Relaxed point defects in CsAuI2Br (I4/mmm)

Each is one defect in a periodic cell, named by the atoms that it adds and removes. Nearby atoms may have rearranged, and its site needn't be the most stable one. Unless it was free, the lattice is the bulk crystal's, which may come from another functional.

Cs in place of one Br atom (Au10Br9Cs11I20, charge +2), relaxed in r2SCAN+rVV10:
50
Lattice="8.1536 -8.1536 0 0 -8.1536 -11.4495 12.2304 4.0768 -5.7248" pbc="T T T"
I 18.379 -10.293 -17.062
I 14.188 -6.079 -17.076
Br 16.323 -8.127 -14.732
Cs 15.836 -12.341 -14.403
Cs 12.131 -8.634 -14.398
Br 12.05 -12.406 -13.943
Cs 11.953 -4.371 -13.735
I 6.276 -10.017 -11.784
I 14.466 -9.983 -11.578
Au 8.142 -8.17 -11.56
Au 12.235 -12.229 -11.5
I 10.093 -10.164 -11.507
Au 16.355 -8.105 -11.515
I 6.144 -6.223 -11.48
I 14.481 -6.192 -11.419
I 18.248 -6.232 -11.354
I 10.116 -1.825 -11.445
I 10 -6.311 -11.339
I 9.988 -14.497 -11.045
Au 13.265 -3.061 -10.606
Br 4.244 -3.891 -9.063
Br 12.041 -4.276 -8.951
Cs 7.925 -11.781 -8.72
Cs 4.534 -8.387 -8.722
Cs 12.278 -8.245 -8.619
Cs 8.059 -4.009 -8.62
Cs 16.405 -4.138 -8.468
Cs 12.17 0.086 -8.484
Br 16.218 -8.238 -8.22
Br 8.172 -8.146 -8.16
I 2.27 -5.881 -6.726
I 10.285 -5.982 -5.871
I 14.087 -6.1 -5.809
Au 4.072 -4.087 -5.782
Au 12.161 -4.133 -5.784
I 14.035 -2.269 -5.826
I 10.196 -2.209 -5.791
Au 8.086 -0.059 -5.768
I 10.278 -10.307 -5.711
Au 8.137 -8.179 -5.692
I 5.995 -6.043 -5.713
Au 16.267 -0.044 -5.738
Au 12.213 4.05 -5.721
I 10.342 2.179 -5.594
I 5.93 -2.246 -5.481
Br 8.159 0.027 -3.32
Br 8.146 -8.175 -3.222
Cs 8.196 -4.261 -2.857
Cs 3.911 0.053 -2.871
Br 3.972 -4.195 -2.474

Cs in place of one Br atom (Au10Br9Cs11I20, charge -1, atomic moments summing to 0.8 μB), relaxed in r2SCAN+rVV10:
50
Lattice="8.1536 -8.1536 0 0 -8.1536 -11.4495 12.2304 4.0768 -5.7248" pbc="T T T"
I 18.281 -10.24 -17.127
Au 16.321 -8.131 -17.115
I 14.21 -6.175 -17.099
Br 16.453 -7.997 -14.613
Cs 11.83 -4.395 -14.435
Cs 15.883 -12.288 -14.22
Cs 12.195 -8.571 -14.249
Br 12.131 -12.352 -13.879
I 14.091 -5.919 -11.749
I 10.369 -2.243 -11.652
I 6.309 -10.04 -11.642
Au 8.193 -8.153 -11.523
Au 16.322 -8.14 -11.45
I 10.08 -6.26 -11.466
Au 12.217 -12.279 -11.407
I 10.147 -10.133 -11.416
I 14.474 -9.965 -11.439
I 6.198 -6.211 -11.402
I 9.951 -14.492 -11.308
I 18.164 -6.326 -11.209
Au 12.27 -4.053 -11.204
Br 4.12 -4.087 -8.949
Cs 16.144 -3.969 -8.651
Cs 8.049 -11.851 -8.564
Cs 4.438 -8.246 -8.575
Cs 12.322 -8.049 -8.578
Cs 8.197 -3.997 -8.573
Cs 12.34 -0.259 -8.633
Br 12.468 -3.979 -8.515
Br 8.182 -8.087 -8.307
Br 16.122 -8.347 -8.195
I 10.341 2.157 -6.203
I 2.164 -5.952 -6.028
Au 8.157 -8.093 -5.834
I 6.028 -5.998 -5.775
I 10.228 -10.244 -5.741
I 10.37 -5.957 -5.68
Au 4.035 -4.059 -5.744
I 10.227 -2.134 -5.664
Au 8.149 -0.031 -5.725
I 14.215 -6.104 -5.63
Au 12.247 -4.092 -5.623
I 5.905 -2.177 -5.479
I 14.13 -2.208 -5.515
Br 8.165 -8.038 -3.361
Br 8.375 0.174 -3.263
Cs 8.126 -4.195 -2.847
Cs 3.92 -0.028 -2.801
Br 3.99 -4.135 -2.462
Au 8.136 -8.185 -0.46

Au in place of one Cs atom (Au11Br10Cs9I20, charge +2), relaxed in r2SCAN+rVV10:
50
Lattice="8.1536 -8.1536 0 0 -8.1536 -11.4495 12.2304 4.0768 -5.7248" pbc="T T T"
I 18.369 -10.216 -17.03
Br 16.142 -7.973 -14.794
Cs 16.396 -12.539 -14.412
Cs 12.177 -8.2 -14.325
Br 12.376 -4.412 -13.953
Br 12.108 -12.222 -13.908
I 10.323 -1.985 -11.688
I 14.694 -10.262 -11.621
I 6.324 -9.998 -11.628
Au 16.426 -8.293 -11.606
I 18.293 -6.421 -11.609
Au 12.22 -12.143 -11.458
Au 8.149 -8.09 -11.463
I 14.523 -6.359 -11.484
I 6.183 -6.158 -11.506
Au 12.462 -4.274 -11.514
I 10.089 -10.032 -11.409
I 9.906 -14.292 -11.324
I 10.006 -6.195 -11.222
Br 12.537 -4.038 -9.071
Br 4.241 -3.897 -9.011
Cs 4.055 -8.215 -8.875
Cs 12.406 -8.215 -8.721
Cs 8.014 -4.083 -8.464
Cs 16.308 -3.997 -8.389
Br 16.352 -8.333 -8.243
Br 7.786 -7.901 -8.214
Cs 12.319 -0.182 -8.171
Au 8.116 -12.205 -6.108
I 2.018 -5.757 -6.071
I 9.988 -10.183 -5.903
I 10.387 -6.105 -5.939
Au 7.833 -7.923 -5.767
I 14.219 -6.168 -5.768
Au 3.891 -3.915 -5.809
Au 8.21 -0.117 -5.782
Au 16.218 0.036 -5.783
I 10.38 2.206 -5.808
I 5.729 -5.931 -5.723
Au 12.248 -4.233 -5.722
I 10.274 -2.289 -5.675
I 5.763 -2.102 -5.558
I 14.104 -2.363 -5.486
Br 7.895 -8.034 -3.318
Br 8.238 -0.068 -3.33
Cs 8.17 -4.111 -2.786
Cs 4.012 0.236 -2.779
Br 3.963 -4.199 -2.508
I 1.94 -1.838 -0.148
Au 8.105 -8.071 -0.014

Au in place of one Cs atom (Au11Br10Cs9I20, charge +1, atomic moments summing to 0.8 μB), relaxed in r2SCAN+rVV10:
50
Lattice="8.1536 -8.1536 0 0 -8.1536 -11.4495 12.2304 4.0768 -5.7248" pbc="T T T"
I 18.371 -10.214 -17.063
Br 16.14 -7.989 -14.787
Cs 16.417 -12.481 -14.38
Cs 12.18 -8.205 -14.316
Br 12.092 -12.243 -13.914
Br 12.328 -4.4 -13.947
I 6.253 -9.973 -11.664
I 14.57 -10.162 -11.626
Au 16.407 -8.292 -11.587
I 18.26 -6.416 -11.578
I 10.278 -2.032 -11.64
Au 12.209 -12.172 -11.463
Au 8.127 -8.12 -11.466
I 14.51 -6.322 -11.478
I 6.193 -6.159 -11.517
Au 12.418 -4.246 -11.508
I 10.072 -10.059 -11.412
I 9.943 -14.358 -11.337
I 10.005 -6.258 -11.246
Br 12.519 -4.022 -9.065
Br 4.245 -3.934 -9.017
Cs 4.071 -8.225 -8.847
Cs 12.396 -8.238 -8.727
Cs 8.021 -4.082 -8.511
Cs 16.318 -3.983 -8.441
Br 16.351 -8.342 -8.237
Br 7.833 -7.929 -8.208
Cs 12.295 -0.184 -8.2
Au 8.118 -12.21 -6.105
I 2.073 -5.768 -6.112
I 10.027 -10.17 -5.863
I 10.419 -6.078 -5.941
Au 7.896 -7.943 -5.762
I 14.252 -6.129 -5.765
Au 3.923 -3.911 -5.8
Au 8.224 -0.116 -5.776
Au 16.209 0.027 -5.779
I 10.359 2.218 -5.813
I 5.812 -5.903 -5.704
Au 12.269 -4.214 -5.731
I 10.274 -2.301 -5.681
I 14.119 -2.348 -5.505
I 5.772 -2.074 -5.542
Br 7.951 -8.035 -3.312
Br 8.264 -0.048 -3.324
Cs 8.153 -4.106 -2.771
Cs 3.989 0.236 -2.79
Br 3.946 -4.199 -2.508
I 1.916 -1.864 -0.118
Au 8.096 -8.083 -0.016

Au in place of one I atom (Au11Br10Cs10I19, charge +2), loosely relaxed in r2SCAN+rVV10:
50
Lattice="8.1536 -8.1536 0 0 -8.1536 -11.4495 12.2304 4.0768 -5.7248" pbc="T T T"
Au 16.237 -8.119 -17.152
Br 16.358 -8.068 -14.71
Cs 12.334 -8.022 -14.315
Cs 16.48 -12.257 -14.177
Br 12.248 -4.035 -13.905
Br 11.337 -13.227 -13.634
Au 9.359 -13.58 -11.928
Au 8.267 -16.166 -11.526
I 6.233 -10.123 -11.516
I 14.359 -10.097 -11.508
I 1.97 -9.832 -11.494
Au 8.181 -8.313 -11.478
I 6.259 -6.369 -11.508
I 6.825 -13.966 -11.4
I 9.988 -10.352 -11.432
Au 16.23 -8.206 -11.434
I 10.085 -6.456 -11.435
I 14.312 -6.201 -11.421
Au 12.236 -4.055 -11.444
I 10.076 -1.983 -11.435
Au 12.005 -12.753 -11.307
I 18.084 -6.31 -11.333
Br 12.242 -4.064 -8.988
Br 4.116 -4.28 -8.931
Cs 8.233 -4.164 -8.678
Cs 12.231 -8.082 -8.612
Cs 16.241 -4 -8.576
Cs 12.32 -0.003 -8.59
Cs 4.104 -8.174 -8.495
Cs 8.098 -12.06 -8.313
Br 8.093 -8.177 -8.189
Br 16.424 -7.944 -8.158
I 6.029 -2.104 -6.051
I 10.305 -10.198 -5.77
Au 4.148 -3.988 -5.751
Au 8.149 -8.111 -5.732
I 6.058 -6.009 -5.713
I 2.278 -5.856 -5.702
I 10.361 -5.883 -5.747
I 10.466 -2.078 -5.696
Au 8.349 0.187 -5.713
I 10.393 2.241 -5.735
I 14.161 -5.959 -5.565
Au 12.292 -4.045 -5.628
I 14.223 -2.201 -5.453
Br 8.176 -8.055 -3.272
Cs 7.902 -3.711 -3.266
Br 8.311 0.097 -3.263
Cs 4.246 -0.307 -3.052
Br 4.039 -4.195 -2.427

Au in place of one I atom (Au11Br10Cs10I19, charge +1, atomic moments summing to 0.8 μB), loosely relaxed in r2SCAN+rVV10:
50
Lattice="8.1536 -8.1536 0 0 -8.1536 -11.4495 12.2304 4.0768 -5.7248" pbc="T T T"
Au 16.284 -8.16 -17.157
Br 16.389 -8.101 -14.71
Cs 12.347 -7.944 -14.388
Cs 16.495 -12.299 -14.224
Br 12.238 -4.039 -13.884
Br 11.436 -13.114 -13.688
Au 9.466 -13.647 -11.974
Au 8.355 -16.132 -11.506
I 6.236 -10.091 -11.503
I 14.33 -10.109 -11.548
I 2.12 -9.72 -11.475
Au 8.175 -8.288 -11.471
I 6.251 -6.346 -11.491
I 6.875 -13.953 -11.428
I 10.016 -10.301 -11.408
Au 16.223 -8.229 -11.43
I 10.102 -6.465 -11.411
I 14.314 -6.215 -11.429
Au 12.225 -4.073 -11.423
I 10.077 -1.993 -11.403
Au 12.026 -12.691 -11.326
I 18.083 -6.336 -11.299
Br 12.239 -4.083 -8.967
Br 4.125 -4.269 -8.941
Cs 8.215 -4.15 -8.653
Cs 12.25 -8.091 -8.605
Cs 4.13 -8.181 -8.494
Cs 16.24 -4.021 -8.549
Cs 12.321 0.056 -8.514
Cs 8.079 -12.06 -8.333
Br 8.084 -8.175 -8.184
Br 16.374 -8.026 -8.166
I 5.972 -2.161 -6.034
I 10.365 -5.889 -5.779
Au 4.092 -4.02 -5.761
I 10.374 2.368 -5.751
I 10.278 -10.216 -5.738
Au 8.118 -8.141 -5.727
I 6.024 -6.015 -5.721
I 2.214 -5.878 -5.674
I 10.397 -2.05 -5.709
Au 8.273 0.131 -5.717
I 14.191 -5.978 -5.62
Au 12.271 -4.043 -5.639
I 14.194 -2.217 -5.466
Br 8.156 -8.106 -3.276
Br 8.242 0.053 -3.262
Cs 7.922 -3.73 -3.23
Cs 4.223 -0.268 -3.042
Br 4.021 -4.205 -2.435

Au in place of one Br atom (Au11Br9Cs10I20, charge +2), loosely relaxed in r2SCAN+rVV10:
50
Lattice="8.1536 -8.1536 0 0 -8.1536 -11.4495 12.2304 4.0768 -5.7248" pbc="T T T"
Au 16.3 -8.154 -17.138
I 18.284 -10.204 -17.03
I 14.267 -6.145 -16.999
Au 12.167 -4.127 -16.683
Br 16.367 -8.115 -14.674
Cs 16.079 -12.367 -14.397
Cs 12.13 -8.379 -14.372
Br 11.896 -12.563 -13.861
Au 13.276 -2.991 -13.868
I 6.332 -9.996 -11.686
I 14.514 -10.036 -11.685
I 10.031 -6.206 -11.686
Au 8.18 -8.113 -11.58
Au 16.331 -8.14 -11.579
I 14.19 -6.137 -11.632
I 10.371 -1.959 -11.617
I 10.118 -10.124 -11.499
I 6.151 -6.201 -11.483
Au 12.328 -3.974 -11.536
Au 12.193 -12.26 -11.448
I 18.139 -6.261 -11.235
I 9.934 -14.494 -10.635
Br 12.095 -4.214 -9.006
Br 4.253 -3.879 -9.02
Cs 12.212 -8.148 -8.692
Cs 8.171 -3.988 -8.712
Cs 7.92 -11.735 -8.61
Cs 4.568 -8.412 -8.605
Cs 12.255 -0.005 -8.498
Cs 16.315 -4.15 -8.432
Br 16.23 -8.174 -8.266
Br 8.205 -8.117 -8.135
I 2.438 -6.293 -5.903
Au 4.093 -4.1 -5.868
I 14.033 -6.056 -5.771
I 10.275 -5.961 -5.812
Au 12.141 -4.098 -5.765
I 10.204 -2.185 -5.764
Au 8.018 -0.05 -5.81
I 10.251 -10.415 -5.737
Au 8.169 -8.17 -5.655
I 6.095 -5.937 -5.718
I 14.034 -2.254 -5.693
I 5.932 -2.181 -5.693
I 10.359 2.179 -5.618
Br 8.025 -0.048 -3.36
Br 8.179 -8.163 -3.179
Cs 8.129 -4.149 -2.855
Cs 3.917 -0.052 -2.892
Br 4.003 -4.144 -2.438

Au in place of one Br atom (Au11Br9Cs10I20, charge -2), relaxed in r2SCAN+rVV10:
50
Lattice="8.1536 -8.1536 0 0 -8.1536 -11.4495 12.2304 4.0768 -5.7248" pbc="T T T"
I 18.345 -10.346 -16.934
Au 12.143 -4.096 -16.913
I 14.089 -5.99 -16.749
Br 16.476 -7.942 -14.635
Cs 16.237 -12.438 -14.328
Cs 12.047 -8.277 -14.283
Au 12.323 -4.195 -14.244
Br 12.162 -12.343 -13.932
I 14.145 -6.031 -11.782
I 10.335 -2.21 -11.828
I 14.504 -10.01 -11.666
Au 12.275 -4.086 -11.655
I 6.272 -10.044 -11.604
Au 12.244 -12.26 -11.452
Au 8.188 -8.152 -11.457
Au 16.344 -8.176 -11.516
Au 4.063 -12.144 -11.374
I 10.131 -10.097 -11.431
I 10.103 -6.256 -11.392
I 6.262 -6.193 -11.418
I 10.024 -14.332 -11.279
I 18.16 -6.326 -11.253
Br 4.271 -3.946 -8.984
Br 12.379 -3.944 -8.981
Cs 8.095 -12.003 -8.613
Cs 12.346 -8.177 -8.646
Cs 4.322 -8.142 -8.588
Cs 8.155 -3.973 -8.638
Cs 16.166 -4.005 -8.624
Cs 12.293 -0.155 -8.648
Br 16.193 -8.265 -8.26
Br 8.115 -8.157 -8.1
I 2.181 -5.952 -6.115
I 10.35 -5.95 -5.804
I 14.17 -6.016 -5.761
I 10.304 -2.14 -5.766
Au 8.115 -0.051 -5.76
I 10.225 2.036 -5.753
I 10.3 -10.272 -5.69
I 6.022 -5.974 -5.655
Au 4.079 -4.052 -5.739
Au 12.248 -4.063 -5.747
Au 8.167 -8.133 -5.613
I 5.976 -2.123 -5.571
I 14.127 -2.151 -5.542
Br 8.11 -0.067 -3.255
Br 8.195 -8.127 -3.122
Cs 8.198 -4.165 -2.812
Cs 3.972 0.05 -2.787
Br 3.921 -4.059 -2.401

Au in place of one Br atom (Au11Br9Cs10I20, charge +1, atomic moments summing to 0.8 μB), relaxed in r2SCAN+rVV10:
50
Lattice="8.1536 -8.1536 0 0 -8.1536 -11.4495 12.2304 4.0768 -5.7248" pbc="T T T"
Au 16.307 -8.168 -17.114
I 18.339 -10.21 -16.998
I 14.267 -6.147 -16.983
Au 12.192 -4.138 -16.697
Br 16.399 -8.093 -14.647
Cs 16.1 -12.36 -14.353
Cs 12.053 -8.372 -14.381
Br 11.889 -12.554 -13.872
Au 13.194 -3.292 -13.904
I 14.078 -5.94 -12.015
I 14.438 -9.969 -11.683
I 10.35 -2.164 -11.692
I 6.267 -10.014 -11.635
Au 16.3 -8.161 -11.585
Au 12.217 -4.072 -11.583
Au 12.169 -12.268 -11.452
I 10.074 -10.157 -11.48
Au 8.119 -8.16 -11.537
I 9.982 -6.311 -11.516
I 6.124 -6.202 -11.464
I 18.125 -6.34 -11.229
I 1.81 -6.375 -10.52
Br 12.136 -4.19 -8.985
Br 4.238 -3.882 -9.017
Cs 12.264 -8.139 -8.704
Cs 8.146 -3.967 -8.699
Cs 12.251 -0.039 -8.562
Cs 7.95 -11.795 -8.512
Cs 4.619 -8.331 -8.53
Cs 16.312 -4.087 -8.537
Br 16.268 -8.153 -8.264
Br 8.223 -8.14 -8.131
I 2.266 -5.975 -5.888
I 14.121 -6.061 -5.795
I 10.308 -5.938 -5.836
Au 4.125 -4.072 -5.794
Au 12.185 -4.099 -5.797
I 10.227 -2.155 -5.786
Au 8.106 -0.006 -5.805
I 10.298 -10.309 -5.726
Au 8.196 -8.171 -5.656
I 6.09 -6.008 -5.71
I 5.968 -2.188 -5.668
I 14.06 -2.25 -5.675
I 10.369 2.194 -5.659
Br 8.113 0.014 -3.342
Br 8.198 -8.175 -3.185
Cs 8.107 -4.109 -2.894
Cs 3.999 -0.035 -2.912
Br 4.008 -4.157 -2.421

Au in place of one Br atom (Au11Br9Cs10I20, charge -1, atomic moments summing to 0.8 μB), relaxed in r2SCAN+rVV10:
50
Lattice="8.1536 -8.1536 0 0 -8.1536 -11.4495 12.2304 4.0768 -5.7248" pbc="T T T"
Au 20.146 -12.076 -16.817
I 14.022 -5.903 -16.57
Br 16.486 -7.945 -14.603
Cs 16.176 -12.356 -14.388
Cs 11.999 -8.473 -14.286
Au 12.935 -4.81 -14.292
Br 12.082 -12.416 -13.872
I 10.437 -2.29 -12.064
I 14.209 -6.058 -11.865
Au 12.334 -4.151 -11.805
I 6.285 -10.02 -11.577
I 14.55 -10.02 -11.645
Au 8.198 -8.175 -11.48
Au 16.406 -8.215 -11.483
I 10.099 -6.323 -11.495
I 6.258 -6.202 -11.461
Au 12.249 -12.293 -11.408
I 10.136 -10.146 -11.379
Au 3.966 -12.026 -11.333
I 18.18 -6.338 -11.193
I 9.868 -14.293 -11
Br 12.292 -4.053 -9.058
Br 4.331 -3.971 -8.961
Cs 12.331 -8.137 -8.652
Cs 8.259 -3.981 -8.726
Cs 12.187 -0.303 -8.739
Cs 16.092 -4.052 -8.637
Cs 8.04 -11.895 -8.533
Cs 4.463 -8.063 -8.526
Br 16.189 -8.216 -8.241
Br 8.157 -8.124 -8.093
I 2.226 -5.935 -5.991
I 14.145 -6.019 -5.754
I 10.354 -5.917 -5.83
Au 12.218 -4.043 -5.777
I 10.237 -2.123 -5.78
I 18.206 -2.018 -5.756
Au 8.103 -0.006 -5.765
I 10.299 -10.272 -5.701
Au 4.094 -4.064 -5.686
I 10.218 2.234 -5.731
Au 8.203 -8.119 -5.615
I 6.055 -5.991 -5.587
I 14.079 -2.155 -5.617
I 5.962 -2.181 -5.528
Br 8.125 -0.006 -3.282
Br 8.27 -8.096 -3.141
Cs 8.234 -4.195 -2.781
Cs 3.982 0.062 -2.809
Br 3.647 -3.754 -2.336

I in place of one Cs atom (Au10Br10Cs9I21, charge +2), relaxed in r2SCAN+rVV10:
50
Lattice="8.1536 -8.1536 0 0 -8.1536 -11.4495 12.2304 4.0768 -5.7248" pbc="T T T"
Br 16.177 -8.077 -14.769
Cs 16.225 -12.413 -14.502
Cs 12.166 -8.128 -14.342
Br 12.284 -4.122 -13.96
Br 12.177 -12.299 -13.936
I 18.098 -9.96 -11.907
I 14.513 -10.108 -11.661
I 6.316 -10.018 -11.574
Au 12.264 -12.196 -11.48
I 10.09 -10.077 -11.491
Au 8.198 -8.115 -11.469
Au 16.198 -8.027 -11.544
Au 12.247 -3.942 -11.516
Au 8.151 -16.269 -11.44
I 10.034 -14.389 -11.385
I 14.183 -6.26 -11.385
I 6.298 -6.15 -11.443
I 10.052 -6.16 -11.416
I 6.283 -14.254 -11.303
I 17.712 -5.853 -11.252
Br 12.117 -3.759 -9.068
Br 4.258 -3.949 -9.033
Cs 4.126 -8.265 -8.833
Cs 12.219 -8.237 -8.733
Cs 8.08 -4.071 -8.525
Cs 12.14 -0.025 -8.431
Br 16.245 -8.291 -8.24
Br 8.018 -8.25 -8.2
Cs 16.327 -3.945 -8.241
I 8.112 -12.272 -6.665
I 10.346 -10.524 -6.029
Au 8.087 -8.368 -5.754
I 10.285 -6.069 -5.819
I 14.073 -6.123 -5.84
Au 12.15 -4.151 -5.766
Au 8.098 -0.073 -5.782
I 2.645 -6.488 -5.703
Au 4.138 -4.28 -5.745
I 5.8 -2.189 -5.655
I 10.217 -2.193 -5.684
I 10.352 2.212 -5.732
I 6.174 -6.038 -5.595
I 14.002 -2.226 -5.641
Br 8.255 -8.451 -3.306
Br 8.104 0.005 -3.328
Cs 8.207 -4.079 -2.788
Cs 4.069 0.116 -2.779
Br 4.088 -4.123 -2.493
I 1.915 -1.945 -0.077
Au 4.063 -4.05 -0.038

I in place of one Cs atom (Au10Br10Cs9I21, charge -2), relaxed in r2SCAN+rVV10:
50
Lattice="8.1536 -8.1536 0 0 -8.1536 -11.4495 12.2304 4.0768 -5.7248" pbc="T T T"
Br 16.164 -8.096 -14.721
Cs 16.535 -12.157 -14.309
Cs 12.195 -8.07 -14.319
Br 12.142 -12.333 -13.915
Br 12.164 -4.297 -13.906
I 6.264 -10.021 -11.726
I 14.464 -10.016 -11.651
Au 12.245 -12.236 -11.454
I 10.137 -10.105 -11.547
Au 8.158 -8.193 -11.456
Au 16.351 -8.157 -11.456
I 6.213 -6.219 -11.475
Au 12.246 -4.088 -11.456
I 10.071 -14.481 -11.357
I 14.365 -6.227 -11.422
I 10.024 -6.314 -11.278
I 10.106 -1.986 -11.345
I 18.186 -6.268 -11.185
Br 4.292 -3.986 -9.006
Br 12.33 -3.995 -8.991
Cs 12.322 -0.08 -8.663
I 8.045 -12.148 -8.596
Cs 4.263 -8.36 -8.594
Cs 12.17 -8.36 -8.605
Cs 8.075 -4.027 -8.594
Cs 16.238 -3.983 -8.575
Br 16.174 -8.248 -8.187
Br 8.116 -7.999 -8.188
I 10.341 -5.929 -5.854
I 10.354 2.227 -5.875
I 2.247 -5.98 -5.825
I 10.262 -10.283 -5.7
Au 8.147 -8.137 -5.738
I 6.019 -6.007 -5.702
I 14.177 -6.01 -5.746
Au 4.061 -4.07 -5.718
Au 12.219 -4.066 -5.727
I 10.264 -2.117 -5.725
Au 8.136 0.015 -5.73
Au 16.296 0.008 -5.725
I 5.943 -2.208 -5.574
I 14.094 -2.198 -5.601
Br 8.211 -8.123 -3.275
Br 8.235 0.134 -3.273
Cs 3.995 0.082 -2.881
Cs 8.24 -4.184 -2.787
Br 4.041 -4.145 -2.467
I 6.18 -6.184 -0.05
I 1.942 -1.952 -0.058
Au 8.151 -8.13 -0.012

I in place of one Cs atom (Au10Br10Cs9I21, charge -4), relaxed in r2SCAN+rVV10:
50
Lattice="8.1536 -8.1536 0 0 -8.1536 -11.4495 12.2304 4.0768 -5.7248" pbc="T T T"
Br 16.116 -8.106 -14.721
Cs 16.579 -12.114 -14.313
Cs 12.201 -8.079 -14.317
Br 12.15 -12.323 -13.934
Br 12.153 -4.318 -13.931
I 6.199 -10.064 -11.731
I 14.458 -10.06 -11.666
I 10.11 -10.086 -11.589
Au 12.259 -12.224 -11.458
Au 8.151 -8.194 -11.455
Au 16.377 -8.15 -11.465
I 6.245 -6.229 -11.474
Au 12.24 -4.112 -11.454
I 14.399 -6.242 -11.444
I 10.093 -14.435 -11.305
I 10.06 -6.258 -11.274
I 10.115 -1.969 -11.314
I 18.206 -6.182 -11.157
Br 12.324 -4.05 -8.963
Br 4.327 -3.98 -8.992
Cs 12.33 -0.097 -8.694
I 7.991 -12.049 -8.569
Cs 4.358 -8.421 -8.599
Cs 12.087 -8.418 -8.605
Cs 8.09 -4.033 -8.566
Cs 16.201 -3.999 -8.58
Br 16.177 -8.258 -8.2
Br 8.114 -7.936 -8.211
I 2.2 -6.058 -5.851
I 10.346 2.18 -5.893
I 10.321 -5.988 -5.837
Au 8.138 -8.122 -5.736
I 5.99 -5.998 -5.685
I 14.176 -6.007 -5.735
Au 4.03 -4.078 -5.713
Au 12.226 -4.076 -5.731
I 10.284 -2.136 -5.713
Au 8.143 0.008 -5.729
Au 16.286 0.004 -5.741
I 10.269 -10.281 -5.618
I 5.95 -2.171 -5.559
I 14.114 -2.148 -5.63
Br 8.248 0.134 -3.258
Br 8.225 -8.078 -3.247
Cs 4.01 0.111 -2.86
Cs 8.24 -4.185 -2.791
Br 4.03 -4.162 -2.497
I 6.188 -6.218 -0.093
I 1.93 -1.928 -0.091
Au 8.155 -8.131 -0.026

I in place of one Cs atom (Au10Br10Cs9I21, charge +1, atomic moments summing to 0.8 μB), relaxed in r2SCAN+rVV10:
50
Lattice="8.1536 -8.1536 0 0 -8.1536 -11.4495 12.2304 4.0768 -5.7248" pbc="T T T"
Br 16.147 -8.063 -14.766
Cs 16.254 -12.395 -14.454
Cs 12.141 -8.098 -14.351
Br 12.179 -4.146 -13.959
Br 12.165 -12.301 -13.935
I 18.068 -9.919 -11.845
I 14.458 -10.035 -11.663
I 6.291 -10.032 -11.614
Au 12.261 -12.22 -11.479
I 10.1 -10.105 -11.48
Au 8.17 -8.155 -11.48
Au 16.142 -7.973 -11.533
I 6.254 -6.187 -11.473
Au 12.168 -3.933 -11.522
I 10 -14.402 -11.387
I 6.221 -14.272 -11.351
I 10.026 -6.245 -11.394
I 14.113 -6.201 -11.399
I 17.7 -5.848 -11.234
Br 12.069 -3.721 -9.077
Br 4.286 -3.978 -9.035
Cs 4.154 -8.278 -8.824
Cs 12.24 -8.254 -8.713
Cs 8.11 -4.087 -8.58
Cs 12.165 -0.008 -8.39
Cs 16.279 -3.944 -8.28
Br 16.264 -8.295 -8.239
Br 8.096 -8.235 -8.214
I 8.126 -12.278 -6.588
I 10.398 -10.566 -6.022
Au 8.176 -8.353 -5.77
I 2.704 -6.469 -5.75
I 10.325 -6.053 -5.843
I 14.112 -6.106 -5.82
Au 4.226 -4.309 -5.753
Au 12.175 -4.148 -5.76
Au 8.127 -0.062 -5.781
Au 16.239 0.018 -5.763
I 10.326 2.231 -5.761
I 10.224 -2.202 -5.686
I 6.276 -6.051 -5.594
I 5.859 -2.214 -5.636
I 14.014 -2.231 -5.601
Br 8.343 -8.454 -3.322
Br 8.136 0.017 -3.327
Cs 8.221 -4.079 -2.769
Cs 4.049 0.11 -2.803
Br 4.008 -4.127 -2.496
Au 8.119 -8.108 -0.007
I 1.902 -1.922 -0.05

I in place of one Cs atom (Au10Br10Cs9I21, charge -1, atomic moments summing to 0.7 μB), relaxed in r2SCAN+rVV10:
50
Lattice="8.1536 -8.1536 0 0 -8.1536 -11.4495 12.2304 4.0768 -5.7248" pbc="T T T"
Au 16.283 -8.119 -17.136
Br 16.124 -8.034 -14.694
Cs 16.454 -12.241 -14.269
Cs 12.186 -8.074 -14.331
Br 12.167 -12.326 -13.929
Br 12.139 -4.317 -13.884
I 6.267 -9.99 -11.753
I 14.458 -10.024 -11.641
Au 12.265 -12.224 -11.47
I 10.139 -10.084 -11.546
Au 8.167 -8.177 -11.473
I 6.24 -6.212 -11.477
Au 8.203 -16.22 -11.395
Au 16.34 -8.175 -11.439
I 14.373 -6.251 -11.424
Au 12.234 -4.121 -11.437
I 10.091 -1.999 -11.362
I 10.194 -14.495 -11.326
I 10.032 -6.313 -11.26
I 6.386 -14.17 -11.167
I 18.172 -6.288 -11.192
Br 4.307 -3.971 -9.024
Br 12.33 -4.022 -8.98
Cs 12.322 -0.104 -8.66
I 8.081 -12.19 -8.611
Cs 4.287 -8.367 -8.594
Cs 12.236 -8.303 -8.631
Cs 8.07 -4.016 -8.573
Cs 16.24 -3.997 -8.58
Br 16.196 -8.247 -8.177
Br 8.036 -7.965 -8.215
I 10.091 -10.448 -5.99
I 2.26 -6.104 -5.853
I 10.36 -5.936 -5.863
I 10.314 2.386 -5.859
Au 8.109 -8.119 -5.772
Au 3.988 -4.114 -5.784
I 6.011 -5.963 -5.672
I 14.188 -6.034 -5.734
Au 12.231 -4.077 -5.731
I 10.266 -2.111 -5.729
Au 8.153 0.01 -5.731
I 5.78 -2.161 -5.59
I 14.111 -2.224 -5.609
Br 8.249 -8.155 -3.31
Br 8.259 0.122 -3.285
Cs 3.979 0.096 -2.896
Cs 8.252 -4.168 -2.806
Br 4.093 -4.201 -2.42
I 1.897 -1.937 -0.081
